Relaxed structures from a DFT study of interstitial B at the Σ9 (221)[1-10] symmetric tilt grain boundary in fluorite CoSi2

They can include metastable forms and reference structures, such as a clean host or a free molecule. Learned potentials proposed many of the starting structures, and made any amorphous part.

A slab (BCo84Si168), relaxed in r2SCAN with the first 42 atoms held:
253
Lattice="11.276 0 0 0 11.276 0 0 0 37.57" pbc="T T F"
Si 0.838 6.887 16.794
Si 4.597 6.887 16.794
Si 8.356 6.887 16.794
Si 2.748 1.218 16.913
Si 6.507 1.218 16.913
Si 10.266 1.218 16.913
Co 0.875 2.453 17.428
Co 4.633 2.453 17.428
Co 8.392 2.453 17.428
Si 2.754 3.601 17.701
Si 6.513 3.601 17.701
Si 10.271 3.601 17.701
Si 0.875 9.292 17.97
Si 4.634 9.292 17.97
Si 8.392 9.292 17.97
Co 2.731 10.625 18.199
Co 6.49 10.625 18.199
Co 10.249 10.625 18.199
Si 0.838 0.519 18.541
Si 4.596 0.519 18.541
Si 8.355 0.519 18.541
Si 1.045 6.157 19.025
Si 4.804 6.157 19.025
Si 8.562 6.157 19.025
Co 2.91 4.987 19.367
Co 6.669 4.987 19.367
Co 10.427 4.987 19.367
Si 1.008 3.654 19.596
Si 4.766 3.654 19.596
Si 8.525 3.654 19.596
Si 2.888 9.239 19.865
Si 6.646 9.239 19.865
Si 10.405 9.239 19.865
Co 1.008 8.091 20.138
Co 4.767 8.091 20.138
Co 8.525 8.091 20.138
Si 2.893 6.856 20.653
Si 6.652 6.856 20.653
Si 10.41 6.856 20.653
Si 1.044 1.249 20.772
Si 4.803 1.249 20.772
Si 8.562 1.249 20.772
Si 6.385 5.107 6.513
Si 2.534 5.302 6.607
Si 10.22 5.256 6.619
Co 8.228 6.395 6.797
Co 4.515 6.392 6.865
Si 9.9 7.837 6.918
Co 0.647 6.838 7.177
Si 6.386 7.6 7.316
Si 0.762 1.889 7.35
Si 4.511 2.006 7.376
Si 8.324 2.023 7.37
Si 2.739 7.708 7.381
B 0.326 8.905 7.601
Co 2.58 3.245 7.681
Co 6.413 3.198 7.679
Co 10.23 3.238 7.693
Si 9.956 10.124 7.779
Si 4.519 4.465 8.106
Si 8.299 4.482 8.078
Si 6.417 10.058 8.144
Si 0.764 4.58 8.151
Si 2.778 9.967 8.157
Co 0.739 10.972 8.339
Co 4.548 0.043 8.524
Co 8.277 0.045 8.467
Si 2.618 1.236 8.903
Si 10.223 1.24 8.925
Si 6.428 1.298 8.979
Si 8.39 6.946 8.992
Si 4.656 6.909 9.07
Si 1.017 6.928 9.306
Co 10.384 8.17 9.276
Co 6.539 8.18 9.506
Co 2.866 8.149 9.679
Si 8.425 9.424 9.821
Si 2.719 3.771 9.904
Si 6.499 3.783 9.889
Si 10.248 3.783 9.91
Si 4.68 9.465 9.911
Si 0.97 9.367 9.972
Co 4.619 5 10.347
Co 8.382 5.055 10.308
Co 0.853 5.011 10.411
Si 0.818 0.568 10.652
Si 4.606 0.631 10.748
Si 8.348 0.623 10.704
Si 6.495 6.272 10.794
Si 10.245 6.301 10.764
Si 2.78 6.217 10.891
Co 2.684 1.835 11.131
Co 10.25 1.843 11.143
Co 6.486 1.886 11.196
Si 4.58 3.105 11.647
Si 8.375 3.14 11.629
Si 10.267 8.761 11.588
Si 0.835 3.105 11.667
Si 6.502 8.775 11.707
Si 2.755 8.792 11.818
Co 8.404 10.014 12.045
Co 0.844 10.037 12.105
Co 4.632 10.048 12.127
Si 2.729 0.009 12.527
Si 6.526 0.004 12.511
Si 10.248 0.004 12.515
Si 8.376 5.644 12.543
Si 0.86 5.646 12.607
Si 4.628 5.634 12.577
Co 6.499 6.886 13.026
Co 10.25 6.909 12.985
Co 2.741 6.886 13.078
Si 2.724 2.497 13.377
Si 6.495 2.516 13.406
Si 10.247 2.504 13.378
Si 8.377 8.165 13.429
Si 0.844 8.163 13.452
Si 4.63 8.158 13.462
Co 0.849 3.756 13.888
Co 4.604 3.751 13.877
Co 8.377 3.769 13.866
Si 10.248 5.025 14.346
Si 0.856 10.639 14.316
Si 4.621 10.644 14.333
Si 8.381 10.632 14.281
Si 2.73 5 14.382
Si 6.49 5.006 14.357
Co 2.738 0.627 14.721
Co 6.506 0.624 14.713
Co 10.251 0.628 14.712
Si 0.854 1.854 15.172
Si 4.619 1.854 15.17
Si 8.377 1.864 15.163
Si 2.728 7.508 15.245
Si 6.489 7.501 15.216
Si 10.241 7.505 15.196
Co 0.848 8.766 15.691
Co 4.616 8.768 15.697
Co 8.368 8.766 15.678
Si 8.372 4.336 16.049
Si 6.498 10.018 16.05
Si 10.245 10.018 16.045
Si 0.85 4.335 16.06
Si 4.611 4.333 16.056
Si 2.732 10.018 16.051
Co 10.239 5.628 16.649
Co 2.721 5.627 16.677
Co 6.478 5.624 16.657
Co 2.922 11.267 20.9
Co 6.679 11.267 20.9
Co 10.438 11.266 20.903
Si 2.909 4.378 21.517
Si 6.668 4.378 21.517
Si 10.427 4.378 21.518
Si 1.031 9.977 21.507
Si 4.79 9.977 21.507
Si 8.548 9.977 21.507
Co 1.032 3.125 21.88
Co 4.791 3.125 21.88
Co 8.55 3.125 21.88
Si 2.918 1.865 22.352
Si 6.677 1.865 22.352
Si 10.435 1.865 22.352
Si 1.027 7.5 22.399
Si 4.785 7.5 22.4
Si 8.544 7.5 22.399
Co 2.907 6.265 22.849
Co 6.666 6.265 22.849
Co 10.424 6.265 22.849
Si 4.788 5 23.25
Si 2.914 10.655 23.202
Si 6.672 10.655 23.202
Si 10.431 10.655 23.203
Si 1.03 5 23.25
Si 8.547 5 23.25
Co 1.036 9.41 23.681
Co 4.794 9.41 23.681
Co 8.552 9.41 23.681
Si 1.037 2.518 24.127
Si 4.796 2.517 24.127
Si 8.555 2.518 24.127
Si 2.914 8.158 24.156
Si 6.673 8.157 24.156
Si 10.432 8.158 24.156
Co 2.917 1.249 24.54
Co 6.676 1.249 24.541
Co 10.434 1.249 24.541
Si 1.038 0.004 25.013
Si 4.797 0.004 25.012
Si 8.555 0.004 25.012
Si 2.917 5.64 25.049
Si 6.676 5.64 25.049
Si 10.434 5.64 25.049
Co 1.039 4.391 25.461
Co 4.797 4.391 25.461
Co 8.556 4.391 25.461
Si 2.919 3.132 25.868
Si 6.677 3.132 25.868
Si 10.436 3.132 25.869
Si 1.039 8.775 25.915
Si 4.798 8.775 25.914
Si 8.556 8.775 25.915
Co 2.92 7.519 26.368
Co 6.678 7.519 26.368
Co 10.437 7.519 26.368
Si 2.921 0.626 26.764
Si 6.68 0.626 26.764
Si 10.439 0.626 26.764
Si 1.041 6.259 26.825
Si 4.8 6.258 26.825
Si 8.558 6.258 26.826
Co 1.044 10.67 27.237
Co 4.802 10.67 27.237
Co 8.561 10.67 27.237
Si 1.044 3.761 27.669
Si 4.803 3.761 27.669
Si 8.562 3.761 27.669
Si 2.924 9.416 27.672
Si 6.682 9.416 27.672
Si 10.441 9.416 27.672
Co 2.925 2.51 28.079
Co 6.684 2.51 28.079
Co 10.442 2.51 28.079
Si 1.046 1.271 28.559
Si 4.805 1.271 28.559
Si 8.563 1.271 28.559
Si 2.923 6.889 28.573
Si 6.681 6.889 28.573
Si 10.44 6.889 28.573
Co 1.044 5.611 29.039
Co 4.802 5.611 29.039
Co 8.561 5.611 29.04
Si 2.924 4.408 29.41
Si 6.682 4.408 29.41
Si 10.441 4.408 29.41
Si 1.045 10.064 29.468
Si 4.803 10.064 29.468
Si 8.562 10.064 29.468
Co 2.924 8.788 29.865
Co 6.683 8.788 29.864
Co 10.441 8.788 29.865
Si 2.925 1.877 30.25
Si 1.045 7.571 30.192
Si 4.804 7.57 30.192
Si 8.563 7.571 30.192
Si 6.684 1.877 30.25
Si 10.443 1.877 30.25
Co 1.045 0.69 30.763
Co 4.804 0.691 30.762
Co 8.563 0.69 30.762
Si 2.925 10.663 31.075
Si 6.684 10.663 31.075
Si 10.443 10.663 31.075

A slab (BCo84Si168), relaxed in r2SCAN with the first 42 atoms held:
253
Lattice="11.276 0 0 0 11.276 0 0 0 37.57" pbc="T T F"
Si 0.838 6.887 16.794
Si 4.597 6.887 16.794
Si 8.356 6.887 16.794
Si 2.748 1.218 16.913
Si 6.507 1.218 16.913
Si 10.266 1.218 16.913
Co 0.875 2.453 17.428
Co 4.633 2.453 17.428
Co 8.392 2.453 17.428
Si 2.754 3.601 17.701
Si 6.513 3.601 17.701
Si 10.271 3.601 17.701
Si 0.875 9.292 17.97
Si 4.634 9.292 17.97
Si 8.392 9.292 17.97
Co 2.731 10.625 18.199
Co 6.49 10.625 18.199
Co 10.249 10.625 18.199
Si 0.838 0.519 18.541
Si 4.596 0.519 18.541
Si 8.355 0.519 18.541
Si 1.045 6.157 19.025
Si 4.804 6.157 19.025
Si 8.562 6.157 19.025
Co 2.91 4.987 19.367
Co 6.669 4.987 19.367
Co 10.427 4.987 19.367
Si 1.008 3.654 19.596
Si 4.766 3.654 19.596
Si 8.525 3.654 19.596
Si 2.888 9.239 19.865
Si 6.646 9.239 19.865
Si 10.405 9.239 19.865
Co 1.008 8.091 20.138
Co 4.767 8.091 20.138
Co 8.525 8.091 20.138
Si 2.893 6.856 20.653
Si 6.652 6.856 20.653
Si 10.41 6.856 20.653
Si 1.044 1.249 20.772
Si 4.803 1.249 20.772
Si 8.562 1.249 20.772
Si 2.747 4.916 6.496
Si 6.498 4.977 6.464
Si 10.274 4.977 6.464
Co 0.893 6.23 6.793
Co 4.6 6.23 6.794
Co 8.385 6.27 6.792
Si 0.815 1.875 7.221
Si 4.679 1.875 7.22
Si 8.386 1.879 7.324
Si 6.49 7.416 7.299
Si 10.279 7.418 7.298
Si 2.746 7.493 7.266
B 2.745 0.781 7.404
Co 2.747 2.947 7.633
Co 6.505 3.076 7.618
Co 10.264 3.076 7.618
Si 2.747 9.896 8.038
Si 0.881 4.338 8.09
Si 4.611 4.338 8.09
Si 8.384 4.366 8.073
Si 6.468 10.068 8.181
Si 10.301 10.067 8.179
Co 0.995 11.259 8.437
Co 4.497 11.261 8.438
Co 8.384 11.228 8.518
Si 6.475 1.217 8.977
Si 10.292 1.216 8.976
Si 0.883 6.87 8.979
Si 4.612 6.87 8.979
Si 8.386 6.89 8.988
Si 2.745 1.316 9.296
Co 6.491 8.147 9.434
Co 10.279 8.147 9.434
Co 2.747 8.115 9.484
Si 6.504 3.737 9.836
Si 10.264 3.737 9.836
Si 2.745 3.753 9.873
Si 0.884 9.399 9.87
Si 4.605 9.4 9.87
Si 8.383 9.371 9.884
Co 0.87 4.991 10.298
Co 4.62 4.991 10.298
Co 8.383 5.001 10.29
Si 8.382 0.606 10.729
Si 0.855 0.602 10.751
Si 4.632 0.602 10.752
Si 2.744 6.235 10.803
Si 6.497 6.244 10.773
Si 10.267 6.244 10.773
Co 6.492 1.862 11.175
Co 10.269 1.862 11.174
Co 2.742 1.9 11.32
Si 8.38 3.119 11.639
Si 0.848 3.145 11.692
Si 4.635 3.145 11.692
Si 6.499 8.747 11.667
Si 10.261 8.748 11.667
Si 2.742 8.758 11.682
Co 0.86 10.016 12.083
Co 4.625 10.016 12.084
Co 8.38 10.009 12.087
Si 0.86 5.62 12.527
Si 4.622 5.62 12.528
Si 8.379 5.621 12.516
Si 6.508 11.265 12.518
Si 10.251 11.265 12.518
Si 2.742 11.254 12.556
Co 2.74 6.875 13.014
Co 6.5 6.872 13.004
Co 10.256 6.873 13.004
Si 6.496 2.511 13.394
Si 10.257 2.511 13.393
Si 0.856 8.145 13.426
Si 4.619 8.144 13.427
Si 8.376 8.141 13.426
Si 2.738 2.534 13.47
Co 0.847 3.781 13.91
Co 4.626 3.78 13.91
Co 8.375 3.765 13.877
Si 0.859 10.631 14.304
Si 4.618 10.631 14.305
Si 8.377 10.629 14.304
Si 2.735 5.02 14.375
Si 6.5 5.017 14.366
Si 10.245 5.018 14.366
Co 2.738 0.615 14.739
Co 6.498 0.622 14.713
Co 10.255 0.622 14.713
Si 0.853 1.858 15.171
Si 4.622 1.857 15.171
Si 8.376 1.857 15.163
Si 2.727 7.498 15.206
Si 6.487 7.495 15.2
Si 10.243 7.495 15.2
Co 0.849 8.758 15.677
Co 4.614 8.758 15.677
Co 8.369 8.757 15.678
Si 6.493 10.012 16.047
Si 10.248 10.012 16.047
Si 0.851 4.346 16.071
Si 4.615 4.346 16.071
Si 8.372 4.338 16.055
Si 2.733 10.002 16.055
Co 2.721 5.636 16.684
Co 6.484 5.634 16.676
Co 10.236 5.634 16.676
Co 2.921 11.267 20.9
Co 6.68 11.267 20.899
Co 10.438 11.267 20.899
Si 2.909 4.379 21.517
Si 6.668 4.378 21.517
Si 10.427 4.378 21.517
Si 1.031 9.977 21.507
Si 4.79 9.977 21.507
Si 8.548 9.977 21.506
Co 1.033 3.125 21.881
Co 4.791 3.125 21.881
Co 8.55 3.125 21.88
Si 2.917 1.865 22.352
Si 6.676 1.865 22.352
Si 10.435 1.865 22.352
Si 1.027 7.5 22.399
Si 4.785 7.5 22.399
Si 8.544 7.5 22.4
Co 2.907 6.266 22.85
Co 6.666 6.266 22.849
Co 10.424 6.266 22.849
Si 8.547 5 23.25
Si 2.913 10.655 23.202
Si 6.672 10.655 23.202
Si 10.431 10.655 23.202
Si 1.029 5 23.25
Si 4.788 5 23.25
Co 1.035 9.41 23.681
Co 4.794 9.41 23.681
Co 8.552 9.41 23.681
Si 1.037 2.518 24.128
Si 4.796 2.518 24.128
Si 8.554 2.518 24.127
Si 2.914 8.158 24.157
Si 6.673 8.158 24.157
Si 10.431 8.158 24.157
Co 2.917 1.249 24.541
Co 6.675 1.249 24.541
Co 10.434 1.249 24.541
Si 1.037 0.004 25.013
Si 4.796 0.004 25.013
Si 8.555 0.004 25.013
Si 2.916 5.64 25.05
Si 6.675 5.64 25.049
Si 10.434 5.64 25.049
Co 1.038 4.391 25.462
Co 4.797 4.391 25.462
Co 8.555 4.391 25.461
Si 2.918 3.132 25.869
Si 6.677 3.132 25.869
Si 10.435 3.132 25.869
Si 1.038 8.776 25.915
Si 4.797 8.776 25.915
Si 8.556 8.776 25.915
Co 2.919 7.519 26.369
Co 6.678 7.519 26.369
Co 10.436 7.519 26.369
Si 2.92 0.626 26.765
Si 6.679 0.626 26.764
Si 10.438 0.626 26.764
Si 1.04 6.259 26.826
Si 4.799 6.259 26.826
Si 8.557 6.259 26.826
Co 1.042 10.67 27.238
Co 4.801 10.67 27.238
Co 8.56 10.67 27.238
Si 1.043 3.761 27.669
Si 4.802 3.761 27.669
Si 8.56 3.761 27.669
Si 2.922 9.416 27.673
Si 6.681 9.416 27.673
Si 10.44 9.416 27.673
Co 2.924 2.51 28.08
Co 6.683 2.51 28.079
Co 10.441 2.51 28.079
Si 1.045 1.271 28.56
Si 4.804 1.271 28.56
Si 8.562 1.271 28.56
Si 2.922 6.889 28.573
Si 6.681 6.889 28.573
Si 10.439 6.889 28.573
Co 1.042 5.611 29.04
Co 4.801 5.611 29.04
Co 8.56 5.611 29.04
Si 2.923 4.408 29.411
Si 6.681 4.408 29.411
Si 10.44 4.408 29.411
Si 1.043 10.064 29.469
Si 4.802 10.064 29.469
Si 8.561 10.064 29.469
Co 2.923 8.788 29.866
Co 6.681 8.788 29.866
Co 10.44 8.788 29.866
Si 1.044 7.57 30.193
Si 4.803 7.57 30.193
Si 8.562 7.57 30.193
Si 2.924 1.877 30.251
Si 6.683 1.877 30.251
Si 10.441 1.877 30.251
Co 1.044 0.69 30.764
Co 4.803 0.69 30.764
Co 8.562 0.69 30.764
Si 2.924 10.662 31.076
Si 6.683 10.662 31.076
Si 10.441 10.662 31.076

A slab (BCo84Si168), relaxed in r2SCAN with the first 42 atoms held:
253
Lattice="11.276 0 0 0 11.276 0 0 0 37.57" pbc="T T F"
Si 0.838 6.887 16.794
Si 4.597 6.887 16.794
Si 8.356 6.887 16.794
Si 2.748 1.218 16.913
Si 6.507 1.218 16.913
Si 10.266 1.218 16.913
Co 0.875 2.453 17.428
Co 4.633 2.453 17.428
Co 8.392 2.453 17.428
Si 2.754 3.601 17.701
Si 6.513 3.601 17.701
Si 10.271 3.601 17.701
Si 0.875 9.292 17.97
Si 4.634 9.292 17.97
Si 8.392 9.292 17.97
Co 2.731 10.625 18.199
Co 6.49 10.625 18.199
Co 10.249 10.625 18.199
Si 0.838 0.519 18.541
Si 4.596 0.519 18.541
Si 8.355 0.519 18.541
Si 1.045 6.157 19.025
Si 4.804 6.157 19.025
Si 8.562 6.157 19.025
Co 2.91 4.987 19.367
Co 6.669 4.987 19.367
Co 10.427 4.987 19.367
Si 1.008 3.654 19.596
Si 4.766 3.654 19.596
Si 8.525 3.654 19.596
Si 2.888 9.239 19.865
Si 6.646 9.239 19.865
Si 10.405 9.239 19.865
Co 1.008 8.091 20.138
Co 4.767 8.091 20.138
Co 8.525 8.091 20.138
Si 2.893 6.856 20.653
Si 6.652 6.856 20.653
Si 10.41 6.856 20.653
Si 1.044 1.249 20.772
Si 4.803 1.249 20.772
Si 8.562 1.249 20.772
Si 2.747 5.025 6.491
Si 6.506 5.025 6.491
Si 10.265 5.025 6.491
Co 0.867 6.329 6.803
Co 4.626 6.329 6.803
Co 8.385 6.329 6.803
Si 2.747 7.516 7.316
Si 6.506 7.516 7.316
Si 10.264 7.516 7.316
Si 0.867 1.933 7.374
Si 4.626 1.933 7.374
Si 8.384 1.933 7.374
Co 2.746 3.151 7.701
Co 6.504 3.151 7.702
Co 10.263 3.151 7.701
Si 0.866 4.427 8.098
Si 4.625 4.427 8.098
Si 8.384 4.427 8.098
Si 2.746 10.046 8.156
Si 6.504 10.046 8.156
Si 10.263 10.046 8.156
Co 0.866 11.249 8.527
Co 4.625 11.249 8.527
Co 8.383 11.249 8.527
Si 2.745 1.252 8.993
Si 6.504 1.252 8.993
Si 10.263 1.252 8.993
Si 0.868 6.909 9.007
Si 4.627 6.909 9.007
Si 8.386 6.909 9.007
Co 2.747 8.149 9.487
Co 6.506 8.149 9.487
Co 10.265 8.149 9.487
Si 2.745 3.779 9.894
Si 6.504 3.779 9.894
Si 10.262 3.779 9.894
Si 0.867 9.399 9.897
Si 4.625 9.399 9.897
Si 8.384 9.399 9.897
Co 0.865 5.032 10.329
Co 4.624 5.032 10.329
Co 8.383 5.032 10.329
Si 0.863 0.621 10.741
Si 4.622 0.621 10.741
Si 8.381 0.621 10.741
Si 2.743 6.265 10.802
Si 6.502 6.265 10.802
Si 10.261 6.265 10.802
Co 2.741 1.881 11.198
Co 6.5 1.881 11.198
Co 10.259 1.881 11.198
Si 0.861 3.138 11.652
Si 4.62 3.138 11.652
Si 8.378 3.138 11.652
Si 2.74 8.771 11.697
Si 6.499 8.771 11.698
Si 10.258 8.77 11.698
Co 0.861 10.029 12.105
Co 4.62 10.029 12.105
Co 8.379 10.029 12.105
Si 2.741 0.002 12.517
Si 6.499 0.002 12.517
Si 10.258 0.002 12.517
Si 0.86 5.642 12.553
Si 4.619 5.642 12.553
Si 8.377 5.642 12.553
Co 2.739 6.887 13.025
Co 6.497 6.887 13.025
Co 10.255 6.887 13.025
Si 2.738 2.52 13.41
Si 6.497 2.52 13.41
Si 10.255 2.52 13.41
Si 0.857 8.155 13.439
Si 4.616 8.156 13.439
Si 8.374 8.156 13.439
Co 0.856 3.772 13.886
Co 4.615 3.772 13.886
Co 8.374 3.772 13.886
Si 0.859 10.638 14.316
Si 4.617 10.638 14.316
Si 8.376 10.638 14.316
Si 2.734 5.018 14.365
Si 6.492 5.018 14.365
Si 10.251 5.018 14.365
Co 2.738 0.627 14.717
Co 6.497 0.627 14.717
Co 10.255 0.627 14.717
Si 0.858 1.861 15.166
Si 4.617 1.861 15.167
Si 8.375 1.861 15.167
Si 2.726 7.504 15.214
Si 6.485 7.504 15.214
Si 10.244 7.504 15.214
Co 0.852 8.763 15.685
Co 4.61 8.763 15.686
Co 8.369 8.763 15.686
Si 2.732 10.016 16.049
Si 6.491 10.016 16.049
Si 10.25 10.016 16.049
Si 0.854 4.34 16.06
Si 4.613 4.34 16.06
Si 8.372 4.34 16.06
Co 2.722 5.629 16.666
Co 6.481 5.63 16.668
Co 10.239 5.63 16.669
Co 2.922 11.269 20.902
Co 6.681 11.267 20.898
Co 10.438 11.269 20.891
Si 2.912 4.38 21.518
Si 6.667 4.376 21.517
Si 10.428 4.378 21.517
Si 1.033 9.979 21.508
Si 4.79 9.978 21.509
Si 8.55 9.977 21.507
Co 1.035 3.124 21.879
Co 4.792 3.124 21.884
Co 8.551 3.125 21.882
Si 10.436 1.862 22.349
Si 2.919 1.863 22.363
Si 6.677 1.863 22.352
Si 1.028 7.503 22.396
Si 4.786 7.501 22.399
Si 8.545 7.498 22.398
Co 2.909 6.27 22.848
Co 6.667 6.264 22.847
Co 10.426 6.267 22.847
Si 1.031 5.001 23.241
Si 8.547 5 23.248
Si 10.435 10.649 23.195
Si 2.914 10.66 23.208
Si 6.674 10.65 23.201
Si 4.788 4.999 23.255
Co 1.038 9.411 23.681
Co 4.793 9.411 23.685
Co 8.556 9.404 23.682
Si 1.038 2.505 24.122
Si 4.798 2.514 24.132
Si 8.558 2.51 24.127
Si 2.915 8.157 24.168
Si 6.673 8.155 24.155
Si 10.436 8.154 24.165
Co 6.679 1.241 24.538
Co 10.437 1.236 24.534
Co 2.919 1.253 24.565
Si 4.797 0.003 25.023
Si 2.919 5.636 25.04
Si 6.676 5.637 25.046
Si 10.437 5.644 25.044
Si 1.044 11.272 25.034
Si 8.556 11.27 25.021
Co 1.044 4.378 25.44
Co 4.795 4.389 25.469
Co 8.559 4.393 25.459
Si 2.922 3.133 25.902
Si 6.679 3.126 25.863
Si 10.438 3.122 25.859
Si 1.04 8.79 25.911
Si 4.797 8.78 25.922
Si 8.557 8.769 25.915
Co 2.92 7.517 26.378
Co 6.679 7.514 26.366
Co 10.438 7.526 26.383
Si 10.439 0.595 26.749
Si 6.688 0.611 26.761
Si 2.923 0.661 26.803
Si 1.045 6.268 26.757
Si 4.799 6.259 26.822
Si 8.558 6.255 26.828
Co 8.567 10.646 27.249
Co 4.797 10.678 27.249
Co 1.055 10.667 27.267
Si 1.02 3.72 27.631
Si 8.552 3.745 27.659
Si 4.823 3.754 27.666
Si 2.93 9.414 27.677
Si 6.676 9.409 27.673
Si 10.455 9.403 27.706
Co 10.43 2.461 28.045
Co 6.687 2.488 28.06
Co 2.912 2.568 28.149
Si 8.556 1.249 28.574
Si 1.042 1.271 28.592
Si 4.799 1.281 28.577
Si 2.9 6.875 28.57
Si 6.687 6.885 28.571
Si 10.429 6.885 28.584
Co 0.93 5.532 28.949
Co 4.805 5.613 29.028
Co 8.546 5.603 29.047
Si 10.359 4.328 29.394
Si 6.676 4.378 29.424
Si 8.592 10.046 29.481
Si 1.052 10.08 29.496
Si 4.81 10.072 29.477
Si 2.985 4.392 29.613
Co 10.486 8.747 29.915
Co 2.924 8.784 29.86
Co 6.697 8.789 29.868
Si 4.824 7.591 30.149
Si 8.564 7.561 30.197
Si 2.93 1.882 30.302
Si 6.695 1.911 30.257
Si 10.435 1.906 30.259
Si 1.073 7.523 30.361
B 1.741 5.636 30.594
Co 1.039 0.695 30.794
Co 4.821 0.692 30.777
Co 8.569 0.676 30.774
Si 2.935 10.678 31.077
Si 6.698 10.663 31.076
Si 10.442 10.655 31.092
